Relaxed structures: Fm-3m AcH2(110) on Immm CsS(101)

3 cells of AcH2(110) on 2 of CsS(101), with [1-1-2] along [010]; the film is strained by +1.4% and +0.4% in the plane and −0.4% along its normal. The learned potential PET-MAD placed the film on the substrate, for up to three pairs of terminations. DFT then relaxed up to 6 Å on each side of the interface, with the rest of the substrate held and the rest of the film rigid, and the same atoms of each slab alone.

The interface (18 Ac, 20 Cs, 36 H and 20 S atoms), relaxed in r2SCAN+rVV10:
94
Lattice="4.2618 5.9651 0 -8.349 5.9651 0 0 0 44.8" pbc="T T F"
Cs -6.675 4.771 6.67
Cs -0.369 4.771 6.67
S 1.467 2.15 7.788
S -3.601 3.867 7.774
S 2.705 3.867 7.774
S -0.577 8.115 7.788
Cs -1.696 1.216 8.941
Cs -3.74 7.181 8.941
Cs -4.605 3.295 11.037
Cs 1.7 3.295 11.037
S -1.478 2.35 12.22
S -4.746 6.602 12.22
S 1.559 6.602 12.22
S -3.522 8.315 12.22
Cs -7.921 5.659 13.395
Cs -1.615 5.659 13.395
Cs -2.521 1.801 15.488
Cs -4.564 7.766 15.488
S 0.61 0.858 16.664
S -2.658 5.11 16.664
S 3.648 5.11 16.664
S -1.434 6.823 16.664
Cs -5.832 4.167 17.839
Cs 0.473 4.167 17.839
Cs -0.432 0.309 19.932
Cs -2.476 6.274 19.932
S -0.569 3.618 21.107
S -5.651 5.331 21.107
S 0.655 5.331 21.107
S -2.613 9.583 21.107
Cs 0.535 8.58 21.871
Cs -5.74 8.669 21.917
Cs -6.347 4.604 24.539
Cs -0.292 4.657 24.475
Cs -1.044 1.072 24.767
S -0.076 7.849 25.033
S -5.381 9.762 25.012
Cs -3.309 7.104 25.133
S -2.499 4.417 27.191
S -7.084 6.946 27.161
Ac 2.316 3.679 27.831
H 2.635 6.238 27.938
Ac 0.599 7.72 27.863
H 0.334 5.184 28.001
H -3.988 7.998 27.971
H -1.484 9.249 27.969
Ac -4.846 5.627 28.334
Ac -0.08 0.704 29.939
H -2.06 2.222 29.889
H 0.754 3.14 29.875
Ac -1.221 4.665 29.949
H -0.693 7.106 29.932
H -4.73 10.186 29.92
H -4.314 3.658 30.006
H -6.421 5.12 30.13
H -3.263 6.164 30.125
H -5.353 7.577 30.053
Ac -2.72 8.627 30.084
Ac 2.142 3.651 32.022
H 2.856 6.146 32.045
Ac 0.791 7.672 32.018
H -2.719 4.191 32.056
H 0.096 5.181 32.061
Ac -4.842 5.663 32.118
H -6.957 7.129 32.056
H -4.112 8.125 32.142
H -1.307 9.157 32.128
Ac 0.023 0.689 34.099
H -2.056 2.196 34.136
H 0.731 3.161 34.137
Ac -1.339 4.666 34.099
H -6.255 5.149 34.137
H -3.418 6.173 34.136
H -0.631 7.138 34.137
Ac -2.702 8.643 34.099
H -4.781 10.149 34.136
Ac 2.157 3.673 36.189
H -2.747 4.163 36.193
H 0.069 5.175 36.19
Ac -4.829 5.662 36.189
H 2.877 6.151 36.193
H -6.918 7.163 36.19
Ac 0.795 7.65 36.189
H -4.109 8.139 36.193
H -1.294 9.152 36.19
Ac 0.03 0.692 38.107
H 0.626 3.123 38.142
Ac -1.332 4.669 38.107
H -6.36 5.112 38.142
H -0.736 7.1 38.142
Ac -2.695 8.645 38.107
H -1.941 2.235 38.153
H -3.303 6.211 38.153
H -4.666 10.188 38.153

The strained slab of Fm-3m AcH2(110) alone (18 Ac and 36 H atoms), relaxed in r2SCAN+rVV10:
54
Lattice="4.2618 5.9651 0 -8.349 5.9651 0 0 0 24" pbc="T T F"
H -2.861 4.111 6.877
H 0.176 5.206 6.875
H 2.763 6.099 6.877
H -6.81 7.194 6.875
H -4.224 8.088 6.877
H -1.186 9.182 6.875
Ac 2.151 3.664 6.992
Ac -4.835 5.653 6.992
Ac 0.789 7.641 6.992
Ac 0.02 0.681 8.85
H -2.055 2.178 8.874
H 0.733 3.162 8.873
Ac -1.342 4.658 8.85
H -6.254 5.15 8.873
H -3.418 6.154 8.874
H -0.629 7.138 8.873
Ac -2.705 8.635 8.85
H -4.78 10.131 8.874
H -2.751 4.159 10.948
H 0.067 5.155 10.948
H 2.873 6.147 10.948
H -6.92 7.144 10.948
H -4.114 8.136 10.948
H -1.296 9.132 10.948
Ac 2.15 3.663 10.956
Ac -4.836 5.651 10.956
Ac 0.788 7.639 10.956
Ac 0.02 0.678 12.988
H -2.059 2.185 13.025
H 0.728 3.15 13.026
Ac -1.342 4.655 12.988
H -6.258 5.139 13.026
H -3.421 6.162 13.025
H -0.634 7.127 13.026
Ac -2.704 8.632 12.988
H -4.784 10.139 13.025
Ac 2.155 3.663 15.078
H -2.75 4.152 15.082
H 0.066 5.164 15.079
Ac -4.832 5.651 15.078
H 2.874 6.14 15.082
H -6.921 7.153 15.079
Ac 0.792 7.639 15.078
H -4.112 8.129 15.082
H -1.296 9.141 15.079
Ac 0.028 0.681 16.996
H -1.944 2.224 17.041
H 0.624 3.112 17.031
Ac -1.335 4.658 16.996
H -6.363 5.101 17.031
H -3.306 6.201 17.041
H -0.739 7.089 17.031
Ac -2.697 8.635 16.996
H -4.668 10.178 17.041
